Relaxed crystal structures

Ca4InO5 (I4/m), relaxed in r2SCAN:
{"group": "I4/m", "cell": {"a": 7.665, "c": 4.774}, "sites": [["Ca", "8h", 0.1988, 0.3969, 0], ["In", "2a", 0, 0, 0], ["O", "2b", 0, 0, 0.5], ["O", "8h", 0.1049, 0.6908, 0]]}

Ca3InO4 (Pm-3m), relaxed in r2SCAN:
{"group": "Pm-3m", "cell": {"a": 4.829}, "sites": [["In", "1a", 0, 0, 0], ["Ca", "3c", 0, 0.5, 0.5], ["O", "3d", 0.5, 0, 0], ["O", "1b", 0.5, 0.5, 0.5]]}

Ca3In4O8 (I4/mmm), relaxed in r2SCAN:
{"group": "I4/mmm", "cell": {"a": 6.747, "c": 9.213}, "sites": [["Ca", "2b", 0, 0, 0.5], ["Ca", "4c", 0, 0.5, 0], ["In", "8f", 0.25, 0.25, 0.25], ["O", "8h", 0.2614, 0.2614, 0], ["O", "4e", 0, 0, 0.2519], ["O", "4d", 0, 0.5, 0.25]]}

CaInO2 (P4/mmm), relaxed in r2SCAN:
{"group": "P4/mmm", "cell": {"a": 3.445, "c": 4.826}, "sites": [["In", "1a", 0, 0, 0], ["Ca", "1d", 0.5, 0.5, 0.5], ["O", "1c", 0.5, 0.5, 0], ["O", "1b", 0, 0, 0.5]]}

Ca3InO2 (P63/mmc), relaxed in r2SCAN:
{"group": "P6_3/mmc", "cell": {"a": 3.477, "c": 21.375}, "sites": [["Ca", "2a", 0, 0, 0], ["Ca", "4f", "1/3", "2/3", 0.1277], ["In", "2b", 0, 0, 0.25], ["O", "4f", "1/3", "2/3", 0.5638]]}

Ca3In2O4 (P-3m1), relaxed in r2SCAN:
{"group": "P-3m1", "cell": {"a": 3.375, "c": 15.025}, "sites": [["Ca", "1a", 0, 0, 0], ["O", "2d", "1/3", "2/3", 0.0923], ["Ca", "2d", "2/3", "1/3", 0.1848], ["O", "2c", 0, 0, 0.2736], ["In", "2d", "1/3", "2/3", 0.3768]]}

CaLaInO2 (I4mm), relaxed in r2SCAN:
{"group": "I4mm", "cell": {"a": 4.17, "c": 12.971}, "sites": [["In", "2a", 0, 0, 0], ["Ca", "2a", 0, 0, 0.6712], ["La", "2a", 0, 0, 0.3257], ["O", "4b", 0, 0.5, 0.2462]]}

Ca3LaInO4 (I4mm), relaxed in r2SCAN:
{"group": "I4mm", "cell": {"a": 3.44, "c": 24.657}, "sites": [["In", "2a", 0, 0, 0], ["La", "2a", 0, 0, 0.6025], ["O", "2a", 0, 0, 0.1227], ["O", "2a", 0, 0, 0.7118], ["Ca", "2a", 0, 0, 0.2142], ["Ca", "2a", 0, 0, 0.8096], ["O", "2a", 0, 0, 0.3111], ["O", "2a", 0, 0, 0.9038], ["Ca", "2a", 0, 0, 0.4072]]}

Ca2InTeO6 (P21/c), relaxed in r2SCAN:
{"group": "P2_1/n", "cell": {"a": 5.576, "b": 5.802, "c": 8.019, "beta": 89.83}, "sites": [["Ca", "4e", 0.9835, 0.0571, 0.2486], ["In", "2c", 0.5, 0, 0.5], ["Te", "2b", 0.5, 0, 0], ["O", "4e", 0.1117, 0.4538, 0.2592], ["O", "4e", 0.6872, 0.2904, 0.0617], ["O", "4e", 0.2062, 0.1923, 0.9445]]}

Ca3InO4 (Pm-3m), relaxed in PBEsol:
{"group": "Pm-3m", "cell": {"a": 4.805}, "sites": [["In", "1a", 0, 0, 0], ["Ca", "3c", 0, 0.5, 0.5], ["O", "3d", 0.5, 0, 0], ["O", "1b", 0.5, 0.5, 0.5]]}

Ca3InO4 (Fm-3m), relaxed in r2SCAN:
{"group": "Fm-3m", "cell": {"a": 9.67}, "sites": [["Ca", "24d", 0, 0.25, 0.25], ["In", "4a", 0, 0, 0], ["In", "4b", 0.5, 0.5, 0.5], ["O", "8c", 0.25, 0.25, 0.25], ["O", "24e", 0.2296, 0, 0]]}
